Relaxed structures from a DFT study of interstitial H at the (114)[1-10] symmetric tilt grain boundary in C11b WSi2

They can include metastable forms and reference structures, such as a clean host or a free molecule. Learned potentials proposed many of the starting structures, and made any amorphous part.

A periodic cell (HSi96W48), relaxed in r2SCAN with the first 24 atoms held:
145
Lattice="6.8128 -5.9878 0 6.8128 5.9878 0 0 0 24.0096" pbc="T T T"
Si 7.663 -3.423 0.211
Si 5.392 2.565 0.211
Si 9.934 2.565 0.211
W 2.41 -1.005 0.593
W 6.952 -1.005 0.593
W 11.494 -1.005 0.593
Si 2.732 1.498 1.086
Si 7.274 1.498 1.086
Si 11.815 1.498 1.086
Si 4.811 -1.777 1.706
Si 9.353 -1.777 1.706
Si 7.082 4.211 1.706
Si 1.899 0.114 22.129
Si 6.441 0.114 22.129
Si 10.982 0.114 22.129
Si 6.487 -2.533 22.416
Si 4.215 3.455 22.416
Si 8.757 3.455 22.416
W 6.388 -5.093 22.952
W 4.117 0.895 22.952
W 8.659 0.895 22.952
Si 4.546 -1.522 23.356
Si 9.088 -1.522 23.356
Si 6.817 4.466 23.356
W 7.207 -5.238 2.114
W 4.936 0.75 2.114
W 9.478 0.749 2.114
Si 7.107 -2.682 2.594
Si 4.837 3.306 2.594
Si 9.379 3.306 2.594
Si 2.621 -0.098 3.073
Si 7.164 -0.098 3.073
Si 11.705 -0.098 3.074
W 4.873 -3.522 3.568
W 9.415 -3.522 3.568
W 7.145 2.466 3.568
Si 4.888 -0.936 4.099
Si 9.43 -0.937 4.099
Si 7.158 5.052 4.099
Si 7.149 -4.373 4.548
Si 4.879 1.616 4.547
Si 9.421 1.615 4.547
W 2.619 -1.805 5.059
W 7.161 -1.805 5.06
W 4.889 4.183 5.061
Si 2.614 0.757 5.56
Si 7.157 0.758 5.559
Si 11.698 0.758 5.562
Si 4.887 -2.656 6.038
Si 9.429 -2.657 6.039
Si 7.158 3.332 6.038
W 0.346 -0.082 6.529
W 4.89 -0.08 6.527
W 9.43 -0.082 6.53
Si 7.159 -3.5 7.056
Si 4.888 2.491 7.057
Si 9.431 2.491 7.053
Si 2.616 -0.92 7.535
Si 7.156 -0.926 7.533
Si 11.699 -0.922 7.54
W 2.621 1.628 8.027
W 7.161 1.628 8.025
W 11.706 1.628 8.027
Si 4.876 -1.766 8.511
Si 9.415 -1.77 8.512
Si 7.144 4.22 8.512
Si 7.182 -5.225 8.974
Si 4.905 0.766 8.972
Si 9.451 0.764 8.968
W 7.124 -2.645 9.497
W 4.85 3.345 9.498
W 9.398 3.349 9.48
Si 2.654 -0.118 10.131
Si 7.182 -0.111 10.084
Si 11.734 -0.119 10.124
Si 4.862 -3.451 10.412
Si 9.414 -3.463 10.404
Si 7.144 2.522 10.408
W 4.985 -0.9 10.941
W 9.508 -0.892 10.948
W 7.248 5.077 10.94
Si 6.786 -4.497 11.347
Si 9.139 1.577 11.319
Si 4.53 1.514 11.351
Si 8.205 -2.607 12.19
Si 5.967 3.421 12.215
Si 3.741 -2.543 12.254
H 8.231 -0.284 12.296
W 2.108 1.002 12.611
W 6.637 1.006 12.623
W 11.204 1.016 12.614
Si 1.816 -1.508 13.086
Si 6.32 -1.536 13.112
Si 10.904 -1.501 13.092
Si 6.539 -4.216 13.715
Si 4.264 1.778 13.709
Si 8.809 1.804 13.698
W 8.683 -0.752 14.099
W 4.143 -0.747 14.13
W 6.42 5.239 14.118
Si 4.239 -3.31 14.616
Si 8.784 -3.308 14.604
Si 6.508 2.68 14.607
Si 1.916 0.095 15.085
Si 6.46 0.1 15.086
Si 11.006 0.093 15.086
W 6.48 -2.463 15.578
W 4.199 3.527 15.575
W 8.746 3.521 15.577
Si 6.465 -5.052 16.11
Si 4.19 0.939 16.11
Si 8.733 0.937 16.105
Si 4.201 -1.615 16.561
Si 8.744 -1.626 16.576
Si 6.473 4.372 16.556
W 8.733 -4.184 17.071
W 6.463 1.803 17.069
W 11.004 1.802 17.069
Si 1.925 -0.761 17.573
Si 6.466 -0.759 17.573
Si 11.01 -0.76 17.572
Si 8.738 2.654 18.05
Si 6.466 -3.337 18.054
Si 4.197 2.653 18.052
W 4.195 0.08 18.539
W 8.736 0.081 18.536
W 13.278 0.08 18.538
Si 4.194 -2.493 19.068
Si 8.737 -2.494 19.07
Si 6.466 3.495 19.067
Si 1.927 0.92 19.55
Si 6.469 0.92 19.55
Si 11.011 0.919 19.55
W 1.922 -1.631 20.034
W 6.464 -1.631 20.035
W 11.006 -1.631 20.035
Si 6.48 -4.225 20.525
Si 4.209 1.763 20.525
Si 8.751 1.764 20.524
Si 4.178 -0.769 20.985
Si 8.72 -0.768 20.985
Si 6.449 5.219 20.985
W 4.232 -3.348 21.503
W 8.774 -3.348 21.504
W 6.503 2.64 21.503

A periodic cell (HSi96W48), relaxed in r2SCAN with the first 24 atoms held:
145
Lattice="6.8128 -5.9878 0 6.8128 5.9878 0 0 0 24.0096" pbc="T T T"
Si 7.663 -3.423 0.211
Si 5.392 2.565 0.211
Si 9.934 2.565 0.211
W 2.41 -1.005 0.593
W 6.952 -1.005 0.593
W 11.494 -1.005 0.593
Si 2.732 1.498 1.086
Si 7.274 1.498 1.086
Si 11.815 1.498 1.086
Si 4.811 -1.777 1.706
Si 9.353 -1.777 1.706
Si 7.082 4.211 1.706
Si 1.899 0.114 22.129
Si 6.441 0.114 22.129
Si 10.982 0.114 22.129
Si 6.487 -2.533 22.416
Si 4.215 3.455 22.416
Si 8.757 3.455 22.416
W 6.388 -5.093 22.952
W 4.117 0.895 22.952
W 8.659 0.895 22.952
Si 4.546 -1.522 23.356
Si 9.088 -1.522 23.356
Si 6.817 4.466 23.356
W 7.2 -5.239 2.114
W 4.929 0.749 2.114
W 9.471 0.749 2.114
Si 7.101 -2.682 2.593
Si 4.83 3.306 2.594
Si 9.372 3.307 2.594
Si 2.612 -0.097 3.074
Si 7.154 -0.097 3.074
Si 11.696 -0.098 3.072
W 4.863 -3.522 3.568
W 9.405 -3.521 3.57
W 7.134 2.466 3.569
Si 4.874 -0.935 4.1
Si 9.416 -0.936 4.099
Si 7.145 5.052 4.099
Si 7.136 -4.373 4.545
Si 4.865 1.616 4.547
Si 9.407 1.616 4.547
W 2.603 -1.803 5.06
W 7.144 -1.803 5.06
W 4.873 4.183 5.059
Si 2.595 0.76 5.562
Si 7.139 0.761 5.562
Si 11.68 0.756 5.557
Si 4.867 -2.654 6.036
Si 9.41 -2.654 6.039
Si 7.139 3.334 6.038
W 0.326 -0.081 6.529
W 4.867 -0.079 6.533
W 9.409 -0.082 6.531
Si 7.132 -3.502 7.044
Si 4.866 2.494 7.057
Si 9.407 2.494 7.055
Si 2.59 -0.92 7.536
Si 7.133 -0.919 7.532
Si 11.675 -0.924 7.535
W 2.59 1.632 8.03
W 7.139 1.634 8.026
W 11.679 1.626 8.017
Si 4.851 -1.768 8.513
Si 9.395 -1.768 8.515
Si 7.119 4.224 8.517
Si 7.149 -5.22 8.971
Si 4.875 0.773 8.974
Si 9.42 0.77 8.971
W 7.097 -2.633 9.496
W 4.829 3.344 9.488
W 9.376 3.351 9.491
Si 2.6 -0.115 10.109
Si 7.175 -0.071 10.09
Si 11.695 -0.133 10.113
Si 4.805 -3.518 10.389
Si 9.387 -3.45 10.422
Si 7.125 2.544 10.414
W 4.957 -0.898 10.944
W 9.459 -0.892 10.945
W 7.198 5.103 10.949
H 6.35 -2.039 11.169
Si 6.843 -4.448 11.348
Si 4.552 1.533 11.352
Si 9.095 1.542 11.357
Si 3.705 -2.571 12.235
Si 8.316 -2.58 12.314
Si 5.98 3.415 12.25
W 2.169 0.993 12.592
W 6.7 0.999 12.583
W 11.255 1.003 12.575
Si 1.82 -1.506 13.082
Si 6.385 -1.499 13.118
Si 10.905 -1.498 13.078
Si 6.568 -4.194 13.706
Si 4.296 1.773 13.714
Si 8.833 1.768 13.717
W 4.175 -0.755 14.123
W 8.718 -0.75 14.146
W 6.441 5.24 14.123
Si 4.271 -3.311 14.602
Si 8.82 -3.322 14.629
Si 6.54 2.681 14.607
Si 1.939 0.089 15.08
Si 6.483 0.098 15.089
Si 11.025 0.092 15.082
W 6.502 -2.47 15.586
W 4.233 3.518 15.579
W 8.772 3.519 15.573
Si 6.485 -5.054 16.108
Si 4.215 0.931 16.112
Si 8.759 0.933 16.114
Si 4.225 -1.62 16.557
Si 8.768 -1.619 16.569
Si 6.497 4.369 16.559
W 8.755 -4.189 17.071
W 6.482 1.802 17.069
W 11.024 1.802 17.067
Si 1.944 -0.763 17.571
Si 6.485 -0.762 17.575
Si 11.029 -0.761 17.572
Si 8.755 2.653 18.05
Si 6.483 -3.336 18.052
Si 4.213 2.653 18.051
W 4.209 0.078 18.539
W 8.752 0.079 18.541
W 13.294 0.079 18.537
Si 4.207 -2.494 19.067
Si 8.75 -2.495 19.07
Si 6.478 3.494 19.067
Si 6.481 0.92 19.549
Si 11.023 0.919 19.549
Si 1.939 0.918 19.551
W 1.932 -1.632 20.034
W 6.474 -1.632 20.035
W 11.016 -1.632 20.035
Si 6.488 -4.226 20.525
Si 4.217 1.762 20.524
Si 8.759 1.763 20.525
Si 4.185 -0.769 20.984
Si 8.727 -0.769 20.985
Si 6.456 5.219 20.984
W 4.238 -3.348 21.502
W 8.78 -3.348 21.503
W 6.508 2.64 21.503

A periodic cell (HSi96W48), relaxed in r2SCAN with the first 24 atoms held:
145
Lattice="6.8128 -5.9878 0 6.8128 5.9878 0 0 0 24.0096" pbc="T T T"
Si 7.663 -3.423 0.211
Si 5.392 2.565 0.211
Si 9.934 2.565 0.211
W 2.41 -1.005 0.593
W 6.952 -1.005 0.593
W 11.494 -1.005 0.593
Si 2.732 1.498 1.086
Si 7.274 1.498 1.086
Si 11.815 1.498 1.086
Si 4.811 -1.777 1.706
Si 9.353 -1.777 1.706
Si 7.082 4.211 1.706
Si 1.899 0.114 22.129
Si 6.441 0.114 22.129
Si 10.982 0.114 22.129
Si 6.487 -2.533 22.416
Si 4.215 3.455 22.416
Si 8.757 3.455 22.416
W 6.388 -5.093 22.952
W 4.117 0.895 22.952
W 8.659 0.895 22.952
Si 4.546 -1.522 23.356
Si 9.088 -1.522 23.356
Si 6.817 4.466 23.356
W 7.207 -5.24 2.114
W 4.938 0.748 2.112
W 9.479 0.747 2.113
Si 7.108 -2.683 2.592
Si 4.837 3.304 2.593
Si 9.379 3.303 2.59
Si 2.622 -0.1 3.07
Si 7.165 -0.101 3.072
Si 11.706 -0.101 3.072
W 4.874 -3.525 3.567
W 9.416 -3.525 3.567
W 7.146 2.462 3.566
Si 4.89 -0.94 4.096
Si 9.431 -0.94 4.098
Si 7.159 5.048 4.098
Si 7.151 -4.377 4.545
Si 4.88 1.611 4.544
Si 9.422 1.609 4.544
W 2.62 -1.811 5.053
W 7.163 -1.81 5.059
W 4.892 4.179 5.06
Si 2.616 0.754 5.555
Si 7.16 0.751 5.557
Si 11.699 0.752 5.56
Si 4.891 -2.664 6.034
Si 9.431 -2.66 6.035
Si 7.159 3.323 6.032
W 0.349 -0.087 6.528
W 4.891 -0.088 6.521
W 9.432 -0.089 6.528
Si 9.434 2.478 7.048
Si 7.16 -3.504 7.053
Si 4.892 2.483 7.052
Si 2.617 -0.943 7.504
Si 7.161 -0.93 7.538
Si 11.698 -0.929 7.54
W 2.626 1.619 8.026
W 7.168 1.62 8.022
W 11.706 1.62 8.026
Si 4.88 -1.778 8.503
Si 9.418 -1.775 8.515
Si 7.138 4.206 8.5
Si 7.175 -5.222 8.973
Si 4.941 0.766 8.966
Si 9.454 0.752 8.972
W 7.122 -2.656 9.489
W 4.852 3.335 9.495
W 9.392 3.334 9.474
Si 2.695 -0.142 9.965
Si 7.201 -0.124 10.14
Si 11.738 -0.118 10.139
Si 4.858 -3.463 10.414
Si 9.405 -3.458 10.418
Si 7.144 2.514 10.406
W 4.977 -0.917 10.928
W 9.526 -0.913 10.944
W 7.273 5.07 10.917
Si 4.502 1.48 11.347
Si 9.072 1.504 11.347
Si 6.782 -4.496 11.355
H 2.09 -0.568 11.684
Si 3.701 -2.554 12.233
Si 8.223 -2.551 12.221
Si 5.934 3.421 12.18
W 6.629 1.017 12.616
W 11.166 1.021 12.627
W 2.064 1.034 12.663
Si 6.345 -1.49 13.097
Si 10.894 -1.491 13.098
Si 1.804 -1.565 13.185
Si 6.522 -4.199 13.711
Si 4.246 1.792 13.706
Si 8.793 1.781 13.709
W 4.138 -0.736 14.127
W 8.685 -0.738 14.121
W 6.431 5.243 14.106
Si 4.232 -3.3 14.618
Si 8.769 -3.288 14.62
Si 6.495 2.687 14.607
Si 1.916 0.104 15.109
Si 6.457 0.105 15.088
Si 10.995 0.106 15.087
W 6.466 -2.457 15.583
W 4.203 3.533 15.577
W 8.742 3.521 15.599
Si 6.459 -5.042 16.109
Si 4.191 0.949 16.112
Si 8.73 0.942 16.111
Si 4.197 -1.608 16.564
Si 8.739 -1.607 16.56
Si 6.468 4.378 16.556
W 8.73 -4.177 17.075
W 6.459 1.81 17.073
W 11.003 1.807 17.075
Si 1.921 -0.755 17.581
Si 6.464 -0.753 17.574
Si 11.007 -0.754 17.573
Si 6.463 -3.328 18.053
Si 4.193 2.66 18.053
Si 8.735 2.654 18.061
W 4.192 0.085 18.541
W 8.734 0.084 18.541
W 13.276 0.085 18.538
Si 4.193 -2.488 19.07
Si 8.734 -2.488 19.07
Si 6.463 3.5 19.069
Si 1.925 0.924 19.553
Si 6.467 0.924 19.551
Si 11.009 0.923 19.552
W 1.921 -1.628 20.039
W 6.463 -1.628 20.036
W 11.004 -1.627 20.036
Si 6.479 -4.222 20.525
Si 4.208 1.766 20.525
Si 8.75 1.765 20.527
Si 4.177 -0.766 20.986
Si 8.718 -0.767 20.985
Si 6.447 5.221 20.985
W 4.232 -3.347 21.505
W 8.773 -3.346 21.505
W 6.502 2.642 21.505

A periodic cell (HSi96W48), relaxed in r2SCAN with the first 24 atoms held:
145
Lattice="6.8128 -5.9878 0 6.8128 5.9878 0 0 0 24.0096" pbc="T T T"
Si 7.663 -3.423 0.211
Si 5.392 2.565 0.211
Si 9.934 2.565 0.211
W 2.41 -1.005 0.593
W 6.952 -1.005 0.593
W 11.494 -1.005 0.593
Si 2.732 1.498 1.086
Si 7.274 1.498 1.086
Si 11.815 1.498 1.086
Si 4.811 -1.777 1.706
Si 9.353 -1.777 1.706
Si 7.082 4.211 1.706
Si 1.899 0.114 22.129
Si 6.441 0.114 22.129
Si 10.982 0.114 22.129
Si 6.487 -2.533 22.416
Si 4.215 3.455 22.416
Si 8.757 3.455 22.416
W 6.388 -5.093 22.952
W 4.117 0.895 22.952
W 8.659 0.895 22.952
Si 4.546 -1.522 23.356
Si 9.088 -1.522 23.356
Si 6.817 4.466 23.356
W 7.207 -5.239 2.115
W 4.936 0.749 2.115
W 9.478 0.748 2.113
Si 7.107 -2.682 2.591
Si 4.837 3.306 2.592
Si 9.377 3.302 2.587
Si 2.622 -0.1 3.068
Si 7.163 -0.099 3.071
Si 11.706 -0.1 3.071
W 4.873 -3.524 3.568
W 9.415 -3.523 3.566
W 7.145 2.465 3.568
Si 4.887 -0.937 4.096
Si 9.429 -0.937 4.096
Si 7.16 5.051 4.098
Si 7.148 -4.373 4.545
Si 4.879 1.615 4.544
Si 9.42 1.61 4.541
W 2.619 -1.811 5.052
W 7.156 -1.804 5.058
W 4.894 4.182 5.06
Si 2.614 0.756 5.55
Si 7.157 0.755 5.559
Si 11.698 0.754 5.559
Si 4.889 -2.66 6.035
Si 9.429 -2.654 6.025
Si 7.156 3.328 6.038
W 0.354 -0.085 6.534
W 4.88 -0.082 6.532
W 9.431 -0.086 6.525
Si 9.431 2.469 7.042
Si 7.16 -3.499 7.051
Si 4.889 2.488 7.053
Si 2.613 -0.975 7.487
Si 7.157 -0.929 7.536
Si 11.7 -0.933 7.537
W 2.622 1.644 7.995
W 7.167 1.623 8.024
W 11.703 1.62 8.02
Si 4.86 -1.775 8.515
Si 9.414 -1.771 8.508
Si 7.157 4.221 8.528
Si 7.14 -5.22 8.981
H 2.671 0.201 9.007
Si 4.966 0.759 8.972
Si 9.453 0.759 8.975
W 7.122 -2.659 9.484
W 4.845 3.319 9.491
W 9.39 3.308 9.483
Si 7.23 -0.111 10.124
Si 11.717 -0.124 10.109
Si 4.857 -3.482 10.413
Si 9.403 -3.447 10.422
Si 7.13 2.518 10.419
Si 2.703 -0.349 10.617
W 9.523 -0.914 10.938
W 5.045 -0.951 10.954
W 7.194 5.069 10.962
Si 4.508 1.462 11.348
Si 6.795 -4.476 11.354
Si 9.077 1.505 11.354
Si 8.242 -2.547 12.236
Si 5.928 3.397 12.218
Si 3.726 -2.568 12.259
W 6.636 1 12.618
W 11.201 0.995 12.605
W 2.043 1.037 12.672
Si 1.811 -1.513 13.115
Si 6.365 -1.501 13.123
Si 10.889 -1.508 13.104
Si 6.53 -4.209 13.72
Si 4.239 1.783 13.711
Si 8.795 1.787 13.707
W 4.154 -0.746 14.127
W 8.689 -0.739 14.123
W 6.423 5.241 14.123
Si 4.239 -3.311 14.621
Si 8.775 -3.292 14.633
Si 6.503 2.682 14.611
Si 1.922 0.099 15.105
Si 6.46 0.102 15.095
Si 11.006 0.099 15.089
W 6.472 -2.462 15.587
W 4.205 3.527 15.586
W 8.747 3.522 15.583
Si 6.465 -5.049 16.115
Si 4.193 0.943 16.114
Si 8.735 0.941 16.112
Si 4.202 -1.611 16.562
Si 8.742 -1.61 16.564
Si 6.472 4.373 16.561
W 8.734 -4.182 17.083
W 6.462 1.806 17.074
W 11.005 1.805 17.074
Si 1.925 -0.759 17.579
Si 6.467 -0.757 17.577
Si 11.009 -0.758 17.576
Si 6.466 -3.332 18.057
Si 4.196 2.657 18.056
Si 8.738 2.655 18.055
W 4.195 0.081 18.542
W 8.736 0.083 18.542
W 13.278 0.081 18.542
Si 4.195 -2.491 19.071
Si 8.736 -2.49 19.072
Si 6.465 3.497 19.07
Si 1.928 0.922 19.554
Si 6.469 0.922 19.553
Si 11.011 0.922 19.553
W 1.922 -1.63 20.038
W 6.464 -1.629 20.038
W 11.006 -1.629 20.038
Si 6.48 -4.224 20.526
Si 4.209 1.764 20.526
Si 8.751 1.764 20.526
Si 4.178 -0.768 20.986
Si 8.72 -0.767 20.986
Si 6.449 5.22 20.986
W 4.232 -3.347 21.506
W 8.774 -3.347 21.506
W 6.503 2.64 21.505

A periodic cell (HSi96W48), relaxed in r2SCAN with the first 24 atoms held:
145
Lattice="6.8128 -5.9878 0 6.8128 5.9878 0 0 0 24.0096" pbc="T T T"
Si 7.663 -3.423 0.211
Si 5.392 2.565 0.211
Si 9.934 2.565 0.211
W 2.41 -1.005 0.593
W 6.952 -1.005 0.593
W 11.494 -1.005 0.593
Si 2.732 1.498 1.086
Si 7.274 1.498 1.086
Si 11.815 1.498 1.086
Si 4.811 -1.777 1.706
Si 9.353 -1.777 1.706
Si 7.082 4.211 1.706
Si 1.899 0.114 22.129
Si 6.441 0.114 22.129
Si 10.982 0.114 22.129
Si 6.487 -2.533 22.416
Si 4.215 3.455 22.416
Si 8.757 3.455 22.416
W 6.388 -5.093 22.952
W 4.117 0.895 22.952
W 8.659 0.895 22.952
Si 4.546 -1.522 23.356
Si 9.088 -1.522 23.356
Si 6.817 4.466 23.356
W 7.201 -5.238 2.112
W 4.93 0.75 2.113
W 9.472 0.75 2.113
Si 7.102 -2.681 2.591
Si 4.831 3.307 2.593
Si 9.373 3.308 2.593
Si 2.613 -0.097 3.072
Si 7.156 -0.095 3.072
Si 11.697 -0.097 3.072
W 4.864 -3.521 3.568
W 9.406 -3.521 3.567
W 7.136 2.468 3.569
Si 4.876 -0.934 4.098
Si 9.419 -0.934 4.098
Si 7.147 5.053 4.099
Si 7.138 -4.372 4.542
Si 4.867 1.618 4.546
Si 9.409 1.618 4.545
W 2.605 -1.802 5.059
W 7.147 -1.802 5.053
W 4.876 4.186 5.059
Si 2.599 0.76 5.559
Si 7.141 0.763 5.558
Si 11.683 0.76 5.558
Si 4.87 -2.653 6.034
Si 9.413 -2.653 6.034
Si 7.141 3.338 6.037
W 0.329 -0.079 6.53
W 4.872 -0.077 6.527
W 9.413 -0.076 6.528
Si 7.139 -3.498 7.036
Si 4.869 2.497 7.056
Si 9.413 2.497 7.056
Si 2.592 -0.919 7.539
Si 7.141 -0.917 7.524
Si 11.679 -0.921 7.536
W 2.595 1.631 8.023
W 7.141 1.638 8.026
W 11.68 1.629 8.023
Si 4.846 -1.765 8.503
Si 9.399 -1.77 8.505
Si 7.125 4.229 8.52
Si 7.151 -5.213 8.974
Si 4.863 0.775 8.967
Si 9.423 0.77 8.969
W 7.096 -2.632 9.454
W 9.377 3.346 9.492
W 4.83 3.351 9.493
Si 2.619 -0.123 10.126
Si 11.71 -0.11 10.103
Si 7.12 -0.033 10.072
Si 4.86 -3.459 10.408
Si 9.387 -3.467 10.417
Si 7.133 2.559 10.417
H 7.733 -1.562 10.936
W 4.949 -0.899 10.931
W 9.463 -0.908 10.944
W 7.197 5.111 10.956
Si 6.846 -4.417 11.348
Si 4.537 1.523 11.351
Si 9.086 1.53 11.363
Si 3.708 -2.577 12.233
Si 5.96 3.415 12.236
Si 8.377 -2.582 12.399
W 2.146 1 12.604
W 6.671 1.001 12.598
W 11.257 0.989 12.569
Si 1.82 -1.508 13.084
Si 6.376 -1.522 13.079
Si 10.909 -1.499 13.093
Si 6.561 -4.212 13.713
Si 4.291 1.766 13.718
Si 8.815 1.769 13.718
W 4.17 -0.762 14.12
W 8.716 -0.753 14.147
W 6.438 5.237 14.129
Si 4.264 -3.315 14.601
Si 6.532 2.677 14.607
Si 8.816 -3.337 14.662
Si 1.939 0.081 15.087
Si 6.474 0.088 15.081
Si 11.023 0.092 15.084
W 6.496 -2.473 15.582
W 4.228 3.516 15.585
W 8.768 3.516 15.575
Si 6.481 -5.058 16.113
Si 4.214 0.926 16.113
Si 8.752 0.933 16.116
Si 4.222 -1.623 16.558
Si 8.762 -1.62 16.573
Si 6.493 4.365 16.563
W 8.751 -4.193 17.079
W 6.478 1.798 17.071
W 11.02 1.799 17.067
Si 1.941 -0.766 17.574
Si 6.481 -0.765 17.575
Si 11.025 -0.764 17.575
Si 6.48 -3.338 18.053
Si 4.211 2.65 18.055
Si 8.751 2.65 18.052
W 4.207 0.075 18.54
W 8.749 0.076 18.542
W 13.291 0.077 18.541
Si 4.205 -2.496 19.068
Si 8.747 -2.497 19.072
Si 6.476 3.491 19.069
Si 1.938 0.915 19.556
Si 6.479 0.918 19.551
Si 11.021 0.918 19.55
W 1.93 -1.634 20.035
W 6.472 -1.633 20.035
W 11.014 -1.633 20.036
Si 6.486 -4.226 20.526
Si 4.216 1.761 20.526
Si 8.758 1.761 20.526
Si 4.184 -0.77 20.985
Si 8.725 -0.77 20.986
Si 6.454 5.218 20.985
W 4.237 -3.349 21.503
W 8.779 -3.349 21.505
W 6.508 2.639 21.503

A slab (HSi96W48), relaxed in r2SCAN with the first 24 atoms held:
145
Lattice="6.8128 -5.9878 0 6.8128 5.9878 0 0 0 37.21" pbc="T T F"
Si 1.984 0.124 16.901
Si 6.526 0.124 16.901
Si 11.068 0.124 16.901
Si 6.538 -2.527 17.208
Si 4.267 3.461 17.208
Si 8.809 3.461 17.208
W 6.48 -5.102 17.763
W 4.209 0.886 17.763
W 8.751 0.886 17.763
Si 4.564 -1.54 18.155
Si 9.106 -1.54 18.155
Si 6.835 4.448 18.155
Si 7.688 -3.392 19.041
Si 5.416 2.596 19.041
Si 9.958 2.596 19.041
W 2.389 -0.975 19.374
W 6.931 -0.975 19.374
W 11.473 -0.975 19.374
Si 2.749 1.519 19.88
Si 7.291 1.519 19.88
Si 11.833 1.519 19.88
Si 4.812 -1.76 20.519
Si 9.355 -1.76 20.519
Si 7.083 4.228 20.519
Si 6.555 -5.512 6.497
Si 4.285 0.476 6.497
Si 8.826 0.476 6.497
W 2.013 0.801 7.522
W 6.555 0.801 7.522
W 11.097 0.801 7.522
Si 1.991 -1.67 7.926
Si 6.532 -1.67 7.926
Si 11.075 -1.67 7.926
Si 6.548 -4.018 8.268
Si 4.277 1.969 8.268
Si 8.819 1.97 8.268
W 4.27 -0.77 8.922
W 8.812 -0.77 8.922
W 6.541 5.217 8.922
Si 4.273 -3.314 9.293
Si 8.815 -3.314 9.293
Si 6.544 2.674 9.293
Si 2 0.068 9.887
Si 6.542 0.068 9.887
Si 11.084 0.068 9.887
W 6.544 -2.485 10.414
W 4.273 3.502 10.414
W 8.815 3.502 10.414
Si 6.543 -5.044 10.833
Si 4.272 0.943 10.833
Si 8.813 0.943 10.832
Si 4.272 -1.641 11.351
Si 8.814 -1.641 11.351
Si 6.543 4.347 11.351
W 8.814 -4.192 11.864
W 6.543 1.796 11.864
W 11.085 1.796 11.864
Si 2 -0.77 12.36
Si 6.542 -0.77 12.36
Si 11.084 -0.77 12.36
Si 6.543 -3.347 12.845
Si 4.272 2.64 12.845
Si 8.814 2.64 12.845
W 4.271 0.079 13.333
W 8.813 0.079 13.333
W 13.355 0.078 13.333
Si 4.27 -2.495 13.857
Si 8.812 -2.495 13.857
Si 6.541 3.493 13.857
Si 2.001 0.923 14.329
Si 6.543 0.923 14.329
Si 11.085 0.923 14.329
W 1.999 -1.63 14.84
W 6.541 -1.63 14.84
W 11.083 -1.63 14.84
Si 6.549 -4.224 15.323
Si 4.278 1.763 15.323
Si 8.82 1.763 15.323
Si 4.258 -0.766 15.773
Si 8.8 -0.766 15.773
Si 6.529 5.222 15.773
W 4.296 -3.345 16.298
W 8.837 -3.345 16.298
W 6.566 2.642 16.298
W 7.21 -5.218 20.923
W 4.941 0.77 20.923
W 9.482 0.77 20.924
Si 7.105 -2.659 21.407
Si 4.833 3.328 21.407
Si 9.375 3.329 21.407
Si 2.624 -0.076 21.88
Si 7.167 -0.076 21.88
Si 11.708 -0.076 21.88
W 4.871 -3.502 22.367
W 9.414 -3.503 22.366
W 7.143 2.485 22.367
Si 4.889 -0.913 22.922
Si 9.431 -0.913 22.922
Si 7.159 5.075 22.922
Si 7.148 -4.352 23.364
Si 4.876 1.636 23.365
Si 9.418 1.637 23.366
W 2.62 -1.783 23.858
W 7.163 -1.785 23.859
W 4.89 4.203 23.859
Si 2.612 0.772 24.374
Si 7.154 0.776 24.375
Si 11.696 0.776 24.374
Si 4.887 -2.637 24.849
Si 9.429 -2.634 24.85
Si 7.158 3.35 24.849
W 0.343 -0.064 25.351
W 4.887 -0.064 25.351
W 9.428 -0.061 25.357
Si 7.16 -3.495 25.864
Si 4.884 2.492 25.864
Si 9.428 2.493 25.868
Si 2.615 -0.912 26.382
Si 7.155 -0.911 26.382
Si 11.7 -0.911 26.381
W 2.617 1.642 26.788
W 7.161 1.647 26.795
W 11.698 1.647 26.794
Si 4.888 -1.79 27.328
Si 9.429 -1.786 27.321
Si 7.157 4.198 27.327
Si 7.16 -5.166 27.924
Si 4.885 0.822 27.925
Si 9.429 0.816 27.93
W 7.166 -2.62 28.285
W 4.879 3.368 28.285
W 9.427 3.369 28.296
Si 2.617 0.106 28.945
Si 11.71 0.116 28.949
Si 7.151 0.118 28.951
Si 9.429 -3.561 29.278
Si 4.902 -3.519 29.285
Si 7.136 2.468 29.286
W 4.894 -1.053 29.693
W 9.432 -1.071 29.739
W 7.159 4.935 29.692
Si 2.62 -1.386 30.719
Si 7.155 -1.385 30.716
Si 11.71 -1.385 30.717
H 9.429 0.168 30.946
